Relaxed structures from a DFT study of interstitial Hf near the interface of monoclinic HfO2(001) on amorphous SiO2

They can include metastable forms and reference structures, such as a clean host or a free molecule. Learned potentials proposed many of the starting structures, and made any amorphous part.

A periodic cell (Hf51O178Si39, net moment 2 μB), relaxed in r2SCAN:
268
Lattice="11.4649 0 0 0.1224 11.5557 0 0 0 26.6217" pbc="T T T"
O 0.509 4.084 0.001
O 10.366 1.889 0.122
O 1.209 6.685 0.144
O 7.841 8.896 0.103
O 6.065 4.092 0.286
O 3.866 11.142 0.435
O 7.523 0.265 0.468
O 9.628 5.273 0.504
O 0.608 9.23 0.53
O 2.803 2.282 0.623
O 5.448 7.054 0.614
Hf 3.556 6.684 0.821
Hf 10.02 9.013 0.992
Hf 5.801 11.459 0.975
Hf 0.812 2.206 1.122
Hf 7.699 4.438 1.203
Hf 9.133 0.779 1.398
Hf 4.603 3.147 1.379
Hf 2.459 10.049 1.494
Hf 0.135 5.538 1.56
O 1.222 0.271 1.691
Hf 6.815 7.92 1.662
O 8.275 2.661 1.823
O 3.646 4.91 1.832
O 10.636 7.316 1.972
O 5.933 9.704 1.951
O 5.477 1.414 2.366
O 7.737 6.125 2.408
O 10.125 10.672 2.395
O 0.929 3.732 2.502
O 3.301 8.29 2.52
O 10.839 1.702 2.712
O 8.617 8.63 2.702
O 6.306 3.995 2.826
O 1.637 6.232 2.824
O 3.847 10.891 2.927
O 8.059 0.496 3.235
O 10.329 5.074 3.207
O 3.586 2.832 3.285
O 1.264 9.711 3.251
O 5.859 7.506 3.445
Hf 0.357 11.52 3.615
Hf 7.156 2.291 3.706
Hf 2.618 4.603 3.71
Hf 9.507 6.931 3.689
Hf 4.834 9.295 3.78
Hf 3.949 1.012 4.087
Hf 10.883 3.307 4.121
Hf 1.777 7.911 4.089
Hf 8.662 10.268 4.092
Hf 6.313 5.646 4.168
O 1.926 0.769 4.416
O 8.874 2.986 4.502
O 4.327 5.344 4.511
O 11.226 7.537 4.541
O 6.658 9.957 4.494
O 5.863 1.291 5.041
O 10.553 10.531 5.02
O 1.311 3.598 5.091
O 8.223 5.899 5.088
O 3.642 8.209 5.153
O 11.146 1.446 5.331
O 6.617 3.748 5.391
O 2.066 6.045 5.412
O 8.955 8.36 5.364
O 4.396 10.681 5.411
O 10.507 4.361 5.935
O 1.369 8.943 5.904
O 8.286 11.293 5.903
O 3.589 1.996 5.95
O 5.962 6.583 6.044
Hf 1.574 1.712 6.298
Hf 8.499 4.03 6.341
Hf 10.861 8.597 6.328
Hf 6.289 10.927 6.319
Hf 3.929 6.327 6.381
Hf 9.909 0.392 6.695
Hf 5.324 2.72 6.725
Hf 3.103 9.62 6.75
Hf 0.772 5.039 6.777
Hf 7.707 7.323 6.78
O 2.132 11.414 7.043
O 8.981 2.216 7.133
O 4.379 4.508 7.15
O 6.739 9.104 7.125
O 11.32 6.834 7.224
O 10.885 10.255 7.631
O 6.218 1.025 7.667
O 1.655 3.332 7.711
O 8.582 5.632 7.753
O 4.01 7.933 7.77
O 0.102 1.27 7.949
O 7.026 3.602 7.995
O 2.45 5.895 8.043
O 9.358 8.171 8.032
O 4.791 10.49 7.964
O 8.821 0.054 8.51
O 2 9.271 8.51
O 4.293 2.413 8.558
O 11.151 4.685 8.614
O 6.673 7.008 8.681
Hf 7.919 1.85 8.905
Hf 1.091 11.09 8.878
Hf 3.33 4.189 8.981
Hf 5.676 8.784 8.957
Hf 10.236 6.497 9.065
Hf 4.71 0.574 9.296
Hf 0.166 2.877 9.372
Hf 7.105 5.183 9.428
Hf 9.38 9.809 9.354
Hf 2.502 7.533 9.457
O 2.711 0.228 9.674
O 7.399 9.509 9.745
O 9.644 2.416 9.871
O 5.099 4.877 9.866
O 0.534 7.08 9.921
O 11.26 10.105 10.2
O 6.599 0.819 10.261
O 2.029 3.156 10.306
O 8.969 5.358 10.388
O 4.436 7.713 10.398
O 0.464 0.971 10.543
O 7.338 3.274 10.535
O 5.148 10.213 10.534
O 2.834 5.585 10.643
O 9.69 7.899 10.73
O 4.323 1.597 11.084
O 2.118 8.83 11.108
O 8.975 10.941 11.139
O 11.26 3.858 11.256
Hf 2.317 1.195 11.533
O 6.722 6.103 11.524
Hf 9.22 3.614 11.585
Hf 4.717 5.908 11.636
Hf 7.066 10.447 11.617
Hf 0.118 8.239 11.706
Hf 6.137 2.18 11.797
Hf 10.758 11.521 11.831
Hf 3.856 9.459 11.911
Hf 1.562 4.577 12.035
Hf 8.413 7.018 12.383
O 7.536 8.751 12.393
O 3.035 11.137 12.369
O 5.014 3.843 12.489
O 1.467 6.876 12.581
O 11.026 9.824 12.713
O 9.651 1.647 12.791
O 7.221 0.658 12.886
O 2.546 2.879 12.851
O 7.617 3.064 13.047
O 4.017 7.708 13.014
O 0.709 0.668 13.141
O 9.358 4.932 13.084
O 5.464 10.496 13.111
O 10.485 7.069 13.175
O 3.291 5.39 13.281
Si 4.004 3.091 13.546
O 4.787 1.588 13.621
Si 8.264 1.699 13.644
Si 2.721 6.884 13.599
O 0.482 4.772 13.658
Si 10.594 5.579 13.931
Si 5.042 0.042 14.26
O 1.621 9.849 14.275
O 8.059 6.915 14.366
Si 0.851 11.313 14.467
O 10.799 11.055 15.037
O 3.891 3.522 15.055
O 2.306 7.421 15.077
O 3.942 11.045 15.124
O 8.227 1.681 15.269
O 6.158 0.252 15.399
O 10.407 5.395 15.53
Si 1.611 8.817 15.54
O 8.955 9.134 15.483
O 1.532 0.442 15.723
Si 8.227 7.689 15.752
O 11.518 8.66 15.925
Si 10.341 9.792 15.96
Si 6.911 1.405 16.227
Si 2.901 11.147 16.339
O 6.024 2.766 16.409
O 6.786 7.896 16.435
Si 4.633 3.613 16.472
O 4.813 5.194 16.748
O 2.422 9.624 16.708
O 9.054 6.949 16.968
Si 10.264 5.888 17.056
O 3.568 3.013 17.518
O 10.189 10.332 17.46
O 3.409 0.354 17.609
O 0.167 6.6 17.551
O 4.577 7.749 17.634
O 7.228 0.822 17.7
Si 6.083 8.363 17.795
Si 4.22 6.183 17.893
O 6.315 9.952 17.876
O 2.639 6.02 18.06
O 10.022 4.718 18.193
Si 3.111 1.75 18.393
O 1.534 1.796 18.715
Si 1.23 6.381 18.737
Si 7.047 11.127 18.713
Si 10.068 10.605 19.03
O 4.969 5.697 19.242
O 6.609 7.76 19.224
O 10.772 0.392 19.372
O 8.48 10.724 19.373
O 1.353 7.716 19.624
O 4.037 1.819 19.707
Si 10.731 4.417 19.65
O 0.706 5.162 19.663
Si 0.375 1.512 19.816
O 10.753 9.392 19.866
O 5.978 11.456 19.876
O 10.976 2.859 19.97
Si 6.117 6.468 20.068
O 7.391 5.517 20.294
O 1.803 10.155 20.395
Si 0.727 8.931 20.456
Si 4.839 0.836 20.7
O 9.843 4.981 20.884
O 1.151 1.035 21.18
O 3.646 0.027 21.484
Si 8.363 5.044 21.493
O 5.423 6.796 21.513
Si 2.17 11.267 21.521
O 5.832 1.678 21.655
O 7.876 3.556 21.986
O 5.359 4.176 21.972
O 0.552 8.522 22.019
Si 6.4 3.001 22.37
Si 5.03 5.641 22.582
O 8.256 6.15 22.695
O 1.716 10.654 22.978
O 3.523 5.608 23.106
Si 0.749 9.368 23.383
O 5.951 5.815 23.901
O 10.799 9.9 23.913
O 6.409 2.631 23.967
Si 7.364 6.558 24
O 4.4 0.798 24.204
O 1.613 4.434 24.248
O 7.097 8.129 24.245
Si 4.681 10.508 24.226
O 9.944 0.76 24.329
O 10.805 3.16 24.425
Si 3.164 4.791 24.473
O 8.297 10.362 24.463
O 3.949 3.344 24.575
O 1.297 8.402 24.557
Si 5.093 2.208 24.788
O 10.778 5.672 24.764
Si 9.802 10.789 24.799
Si 0.229 4.376 25.026
Si 10.853 1.754 25.179
O 8.126 5.98 25.31
Si 7.291 9.387 25.254
O 0.943 1.38 25.499
O 5.904 10.256 25.513
Hf 2.858 0.749 25.731
O 3.483 5.656 25.761
Si 9.662 6.23 25.788
O 10.029 7.764 26.012
Si 1.381 8.183 26.155
O 5.177 1.744 26.346
O 10.013 10.741 26.408
O 2.917 8.539 26.605

A periodic cell (Hf51O178Si39, charge +3, net moment 1 μB), relaxed in r2SCAN:
268
Lattice="11.4649 0 0 0.1224 11.5557 0 0 0 26.6217" pbc="T T T"
O 3.073 8.672 0.049
O 10.412 1.84 0.135
O 8.887 7.797 0.126
O 0.346 4.168 0.185
O 1.432 6.73 0.303
O 9.086 5.129 0.353
O 0.669 9.191 0.424
O 7.47 0.367 0.616
O 2.766 2.479 0.719
O 5.764 6.635 0.734
Hf 3.78 6.686 0.913
Hf 5.828 11.241 0.871
O 1.567 0.24 1.054
Hf 0.802 2.267 1.128
Hf 7.475 4.314 1.159
Hf 10.244 9.063 1.151
Hf 9.159 0.775 1.433
Hf 4.531 3.002 1.536
Hf 2.54 9.995 1.565
Hf 0.334 5.586 1.705
Hf 7.075 7.741 1.657
O 8.292 2.667 1.83
O 3.689 4.887 1.807
O 10.727 7.255 1.938
O 6.127 9.498 1.868
O 5.508 1.333 2.432
O 10.249 10.654 2.432
O 7.842 5.962 2.535
O 3.405 8.222 2.541
O 1.014 3.698 2.591
O 11.022 1.575 2.701
O 8.736 8.6 2.747
O 4.073 10.826 2.663
O 6.208 3.936 2.776
O 1.764 6.202 2.937
O 1.332 9.721 3.189
O 8.207 0.488 3.303
O 10.463 5.067 3.254
O 3.619 2.777 3.375
O 6.025 7.448 3.419
Hf 7.201 2.247 3.723
Hf 4.974 9.189 3.738
Hf 2.688 4.559 3.812
Hf 9.568 6.862 3.756
Hf 0.36 11.479 3.791
Hf 4.072 0.915 4.106
Hf 10.957 3.285 4.18
Hf 6.405 5.577 4.22
Hf 1.87 7.875 4.177
Hf 8.706 10.221 4.173
O 2.021 0.664 4.334
O 8.952 2.951 4.49
O 4.404 5.322 4.519
O 11.305 7.534 4.534
O 6.729 9.93 4.477
O 5.96 1.235 5.07
O 10.617 10.492 5.084
O 1.399 3.559 5.152
O 8.322 5.858 5.15
O 3.75 8.177 5.153
O 4.452 10.637 5.312
O 11.242 1.387 5.351
O 6.697 3.699 5.368
O 9.033 8.319 5.394
O 2.144 6.029 5.462
O 3.675 1.906 5.944
O 1.437 8.935 5.897
O 10.586 4.298 5.962
O 6.041 6.53 6.048
O 8.344 11.205 5.966
Hf 1.672 1.667 6.343
Hf 8.57 3.981 6.387
Hf 4.017 6.276 6.435
Hf 10.923 8.54 6.387
Hf 6.336 10.881 6.353
Hf 9.964 0.353 6.791
Hf 5.397 2.669 6.771
Hf 7.778 7.274 6.84
Hf 3.185 9.581 6.779
Hf 0.853 4.987 6.854
O 2.199 11.364 7.036
O 6.775 9.046 7.114
O 9.043 2.168 7.156
O 4.446 4.451 7.161
O 11.395 6.785 7.242
O 6.281 0.959 7.691
O 1.725 3.254 7.738
O 10.945 10.191 7.667
O 8.647 5.565 7.792
O 4.074 7.881 7.781
O 4.837 10.448 7.939
O 0.168 1.209 7.968
O 7.076 3.544 8.009
O 9.42 8.114 8.048
O 2.522 5.825 8.083
O 2.066 9.215 8.508
O 8.902 0.021 8.558
O 4.35 2.358 8.558
O 11.223 4.635 8.64
O 6.733 6.96 8.703
Hf 1.153 11.032 8.916
Hf 7.97 1.808 8.964
Hf 3.394 4.131 9.04
Hf 5.729 8.734 8.988
Hf 10.289 6.444 9.116
Hf 4.762 0.527 9.335
Hf 0.216 2.82 9.425
Hf 9.44 9.745 9.411
Hf 7.153 5.134 9.493
Hf 2.559 7.482 9.508
O 2.764 0.188 9.678
O 7.443 9.495 9.73
O 9.693 2.376 9.902
O 5.151 4.803 9.91
O 0.591 7.022 9.951
O 11.329 10.062 10.233
O 6.649 0.787 10.295
O 2.081 3.116 10.329
O 9.03 5.322 10.43
O 4.5 7.668 10.416
O 5.19 10.175 10.54
O 0.516 0.924 10.564
O 7.393 3.232 10.576
O 2.897 5.54 10.697
O 9.744 7.88 10.721
O 4.368 1.573 11.09
O 2.18 8.772 11.127
O 9.027 10.888 11.167
O 11.307 3.797 11.293
O 6.764 6.03 11.531
Hf 2.364 1.147 11.565
Hf 7.109 10.419 11.639
Hf 9.271 3.562 11.653
Hf 4.756 5.841 11.709
Hf 0.171 8.201 11.739
Hf 6.175 2.145 11.854
Hf 3.926 9.397 11.944
Hf 10.807 11.483 11.872
Hf 1.599 4.534 12.094
O 7.543 8.694 12.347
Hf 8.442 6.971 12.4
O 3.083 11.074 12.361
O 5.045 3.795 12.585
O 1.51 6.83 12.624
O 11.068 9.781 12.739
O 9.688 1.603 12.835
O 7.263 0.613 12.921
O 2.576 2.825 12.87
O 4.069 7.619 13.022
O 7.659 3.016 13.094
O 9.386 4.899 13.13
O 5.507 10.442 13.139
O 0.764 0.631 13.156
O 10.509 7.035 13.16
O 3.313 5.32 13.362
O 4.816 1.518 13.625
Si 4.014 3.014 13.615
Si 2.763 6.83 13.649
Si 8.301 1.649 13.702
O 0.497 4.731 13.692
Si 10.627 5.569 13.959
O 8.031 6.909 14.35
O 1.668 9.832 14.299
Si 5.2 11.54 14.296
Si 0.897 11.294 14.499
O 2.36 7.408 15.109
O 10.843 11.035 15.062
O 3.805 3.299 15.155
O 3.981 10.983 15.161
O 8.251 1.634 15.326
O 6.182 0.225 15.439
O 8.994 9.104 15.458
O 10.464 5.491 15.558
Si 1.643 8.798 15.562
O 1.583 0.436 15.739
Si 8.177 7.708 15.729
O 11.546 8.627 15.914
Si 10.37 9.758 15.964
Si 6.915 1.387 16.273
O 6.731 8.049 16.347
O 6.05 2.77 16.413
Si 2.93 11.119 16.364
Si 4.623 3.557 16.516
O 4.673 5.17 16.629
O 2.421 9.611 16.748
O 8.9 6.9 16.961
Si 10.181 5.929 17.08
O 4.505 7.732 17.521
O 10.193 10.274 17.475
O 3.427 0.329 17.644
O 3.717 2.97 17.721
O 11.432 6.747 17.705
Si 6 8.356 17.737
O 7.154 0.805 17.771
Si 4.072 6.181 17.758
O 2.478 6.082 17.926
O 6.193 9.94 18.003
O 9.989 4.681 18.136
Si 3.092 1.691 18.454
O 1.503 1.796 18.686
Si 1.14 6.424 18.753
Si 7.011 11.097 18.776
Si 10.06 10.586 19.034
O 4.772 5.636 19.109
O 6.534 7.635 19.102
O 10.751 0.389 19.372
O 8.466 10.685 19.383
Si 10.67 4.419 19.605
O 0.642 5.175 19.658
O 1.381 7.708 19.707
Si 0.337 1.531 19.78
O 3.821 1.593 19.911
Si 5.956 6.362 19.914
O 10.79 9.425 19.913
O 10.942 2.869 19.965
O 5.995 11.467 20.023
O 7.168 5.325 20.13
Si 0.73 8.913 20.525
O 1.866 10.124 20.542
Si 4.883 0.86 20.828
O 9.705 4.983 20.781
O 1.145 1.071 21.161
Si 8.209 5.085 21.339
O 5.235 6.768 21.328
Si 2 11.285 21.646
O 5.783 1.742 21.808
O 3.622 0.056 21.964
O 7.77 3.675 22.064
O 5.212 4.209 22.084
O 0.468 8.496 22.084
O 8.064 6.387 22.322
Si 6.317 3.118 22.516
Si 4.874 5.734 22.516
O 1.389 10.714 23.032
O 3.378 5.691 23.094
O 5.746 10.755 23.351
Si 0.608 9.318 23.462
Si 7.259 6.878 23.643
Si 4.364 11.525 23.612
O 5.834 6.141 23.752
O 7.05 8.47 23.824
O 6.39 2.867 24.13
O 10.649 9.717 24.123
O 4.223 1.503 24.16
O 8.201 10.732 24.306
O 10.152 0.753 24.384
Si 6.773 9.971 24.375
O 10.71 3.414 24.595
O 1.497 4.839 24.555
Si 3.094 5.118 24.588
O 1.358 8.39 24.578
O 3.354 10.884 24.681
Si 9.71 10.838 24.824
O 8.083 6.256 24.871
O 3.916 3.759 24.982
Si 10.916 1.91 25.179
Si 5.177 2.736 25.201
Si 0.078 4.664 25.252
O 10.706 6.086 25.302
O 1.046 1.681 25.453
O 3.557 6.2 25.666
O 6.101 10.116 25.833
Hf 2.874 0.871 25.938
Si 9.224 6.364 25.956
Si 1.601 8.154 26.153
O 4.875 1.512 26.417
O 9.795 10.651 26.458
O 5.952 3.618 26.61

A periodic cell (Hf51O178Si39, charge +4), relaxed in r2SCAN:
268
Lattice="11.4649 0 0 0.1224 11.5557 0 0 0 26.6217" pbc="T T T"
O 6.081 3.891 0.008
O 8.914 7.821 0.104
O 3.039 8.754 0.091
O 10.416 1.863 0.179
O 0.41 4.175 0.176
O 1.424 6.785 0.304
O 0.639 9.26 0.429
O 9.263 5.182 0.453
O 7.476 0.44 0.574
O 2.802 2.292 0.674
O 5.655 6.839 0.724
Hf 5.879 11.301 0.823
Hf 3.699 6.741 0.953
Hf 0.804 2.193 1.195
Hf 10.216 9.076 1.177
Hf 7.626 4.383 1.265
Hf 9.168 0.785 1.479
Hf 4.525 3.046 1.563
O 1.275 0.234 1.683
Hf 0.29 5.577 1.702
Hf 7.029 7.821 1.67
Hf 2.383 9.992 1.684
O 3.683 4.891 1.773
O 8.318 2.688 1.865
O 6.191 9.631 1.904
O 10.747 7.291 1.963
O 5.485 1.367 2.356
O 10.202 10.676 2.445
O 7.817 6.019 2.53
O 4.026 10.869 2.54
O 1.012 3.678 2.586
O 3.355 8.252 2.573
O 10.873 1.667 2.744
O 6.218 3.954 2.77
O 8.729 8.611 2.754
O 1.754 6.189 2.917
O 10.432 5.072 3.234
O 8.144 0.495 3.289
O 3.588 2.789 3.324
O 1.254 9.635 3.269
O 5.99 7.493 3.404
Hf 7.192 2.268 3.747
Hf 4.953 9.241 3.732
Hf 0.38 11.544 3.727
Hf 2.654 4.569 3.832
Hf 9.567 6.892 3.78
Hf 4.045 0.933 4.102
Hf 10.927 3.303 4.205
Hf 6.377 5.61 4.24
Hf 1.861 7.839 4.234
Hf 8.706 10.242 4.19
O 2.026 0.664 4.386
O 8.921 2.971 4.513
O 4.383 5.33 4.508
O 6.715 9.922 4.499
O 11.298 7.488 4.58
O 5.933 1.252 5.04
O 8.304 5.881 5.144
O 10.617 10.524 5.062
O 1.38 3.583 5.154
O 3.756 8.199 5.162
O 11.246 1.417 5.341
O 4.428 10.669 5.271
O 6.671 3.729 5.371
O 9.028 8.341 5.395
O 2.141 6.033 5.469
O 3.664 1.956 5.907
O 1.432 8.916 5.931
O 10.562 4.329 5.972
O 6.025 6.556 6.043
O 8.331 11.239 5.957
Hf 1.661 1.675 6.356
Hf 8.549 3.998 6.409
Hf 10.912 8.555 6.406
Hf 6.329 10.889 6.354
Hf 4.007 6.291 6.457
Hf 9.967 0.366 6.782
Hf 5.382 2.687 6.779
Hf 3.173 9.592 6.797
Hf 0.829 5.001 6.881
Hf 7.77 7.293 6.856
O 6.778 9.067 7.126
O 2.209 11.382 7.05
O 9.04 2.183 7.155
O 4.447 4.473 7.17
O 11.392 6.805 7.27
O 6.269 0.974 7.676
O 1.714 3.268 7.742
O 10.944 10.207 7.663
O 8.636 5.583 7.797
O 4.067 7.891 7.789
O 4.83 10.458 7.926
O 0.161 1.217 7.966
O 7.067 3.554 8.01
O 2.514 5.835 8.088
O 9.41 8.129 8.051
O 8.892 0.026 8.544
O 4.326 2.362 8.545
O 2.067 9.229 8.521
O 11.21 4.644 8.649
O 6.718 6.969 8.698
Hf 1.147 11.045 8.929
Hf 7.967 1.814 8.965
Hf 5.721 8.745 9
Hf 3.385 4.142 9.052
Hf 10.282 6.46 9.136
Hf 4.752 0.537 9.34
Hf 0.21 2.827 9.437
Hf 9.431 9.762 9.419
Hf 7.144 5.145 9.508
Hf 2.551 7.491 9.529
O 2.759 0.193 9.688
O 7.437 9.492 9.743
O 9.687 2.378 9.9
O 5.144 4.804 9.916
O 0.587 7.021 9.968
O 11.322 10.074 10.232
O 6.641 0.794 10.287
O 2.077 3.125 10.334
O 9.024 5.328 10.433
O 4.496 7.678 10.422
O 5.181 10.185 10.541
O 0.513 0.934 10.569
O 7.389 3.238 10.575
O 2.895 5.55 10.703
O 9.742 7.886 10.728
O 4.362 1.586 11.085
O 2.174 8.775 11.14
O 9.02 10.9 11.164
O 11.303 3.801 11.296
O 6.761 6.039 11.529
Hf 2.361 1.154 11.578
Hf 7.105 10.421 11.649
Hf 9.266 3.563 11.656
Hf 4.752 5.842 11.72
Hf 0.168 8.197 11.758
Hf 6.17 2.15 11.856
Hf 10.803 11.489 11.878
Hf 3.924 9.401 11.955
Hf 1.594 4.539 12.105
Hf 8.44 6.972 12.412
O 7.55 8.701 12.365
O 3.083 11.08 12.366
O 5.045 3.801 12.587
O 1.511 6.826 12.636
O 11.055 9.782 12.738
O 9.686 1.609 12.831
O 7.26 0.618 12.917
O 2.575 2.831 12.879
O 4.068 7.615 13.025
O 7.656 3.02 13.092
O 9.385 4.897 13.129
O 5.503 10.448 13.141
O 0.76 0.622 13.162
O 10.508 7.031 13.174
O 3.315 5.316 13.368
O 4.812 1.525 13.623
Si 4.013 3.026 13.624
Si 8.3 1.653 13.699
O 0.494 4.727 13.699
Si 2.766 6.826 13.66
Si 10.621 5.56 13.97
O 1.666 9.814 14.299
Si 5.196 11.548 14.299
O 8.038 6.884 14.356
Si 0.892 11.277 14.502
O 2.37 7.396 15.121
O 10.837 11.008 15.057
O 3.816 3.311 15.165
O 3.978 10.988 15.162
O 8.258 1.637 15.321
O 6.183 0.234 15.434
O 8.992 9.07 15.48
O 10.453 5.457 15.567
Si 1.647 8.783 15.568
O 1.572 0.42 15.745
Si 8.182 7.669 15.744
O 11.55 8.6 15.918
Si 10.373 9.731 15.963
Si 6.925 1.39 16.268
O 6.726 7.981 16.349
O 6.059 2.769 16.422
Si 2.926 11.11 16.367
Si 4.632 3.551 16.531
O 4.695 5.16 16.67
O 2.424 9.601 16.75
O 8.903 6.862 16.979
Si 10.18 5.884 17.094
O 4.502 7.729 17.534
O 10.215 10.261 17.47
O 3.423 0.315 17.65
O 3.724 2.956 17.732
O 11.441 6.691 17.715
Si 5.998 8.354 17.722
O 7.178 0.803 17.762
Si 4.087 6.176 17.787
O 6.216 9.942 17.919
O 2.497 6.059 17.957
O 9.985 4.634 18.152
Si 3.097 1.677 18.461
O 1.509 1.781 18.705
Si 7.029 11.073 18.73
Si 1.142 6.361 18.768
Si 10.063 10.544 19.029
O 6.527 7.692 19.124
O 4.799 5.666 19.151
O 10.774 0.326 19.401
O 8.469 10.654 19.362
Si 10.679 4.36 19.613
O 0.665 5.085 19.646
Si 0.347 1.485 19.794
O 1.34 7.619 19.765
O 3.836 1.565 19.918
Si 5.987 6.407 19.933
O 10.749 9.352 19.901
O 10.931 2.809 19.996
O 6 11.394 19.976
O 7.221 5.401 20.155
Si 0.685 8.855 20.525
O 1.821 10.057 20.495
Si 4.912 0.795 20.787
O 9.741 4.959 20.802
O 1.178 1.008 21.165
Si 8.246 5.08 21.354
O 5.285 6.774 21.379
Si 2.048 11.207 21.584
O 5.868 1.679 21.733
O 3.786 11.418 21.858
O 7.763 3.651 22.012
O 5.185 4.159 22.01
O 0.432 8.513 22.108
Si 6.31 3.082 22.426
O 8.119 6.323 22.422
Si 4.901 5.68 22.494
O 1.556 10.66 23.041
O 3.404 5.658 23.092
O 5.685 10.696 23.412
Si 0.639 9.344 23.467
Si 4.319 11.523 23.549
O 4.037 1.582 23.616
Si 7.261 6.78 23.719
O 5.861 5.974 23.772
O 6.981 8.367 23.901
O 6.4 2.918 24.073
O 10.709 9.818 24.135
O 8.185 10.632 24.298
O 10.024 0.807 24.43
Si 6.744 9.897 24.399
O 1.526 4.737 24.542
O 10.666 3.444 24.622
Si 3.092 5.147 24.587
O 1.366 8.408 24.592
Si 9.677 10.846 24.842
O 3.463 11.236 24.928
O 3.929 3.702 25.016
O 8.052 6.167 24.99
Si 10.831 1.94 25.208
Hf 2.975 1.622 25.324
Si 5.469 3.079 25.346
Si 0.088 4.666 25.262
O 10.731 6.098 25.262
O 0.974 1.678 25.431
O 3.561 6.175 25.686
O 6.104 10.083 25.869
Si 9.274 6.376 25.982
O 5.002 1.713 26.193
Si 1.583 8.222 26.173
O 9.759 10.665 26.476
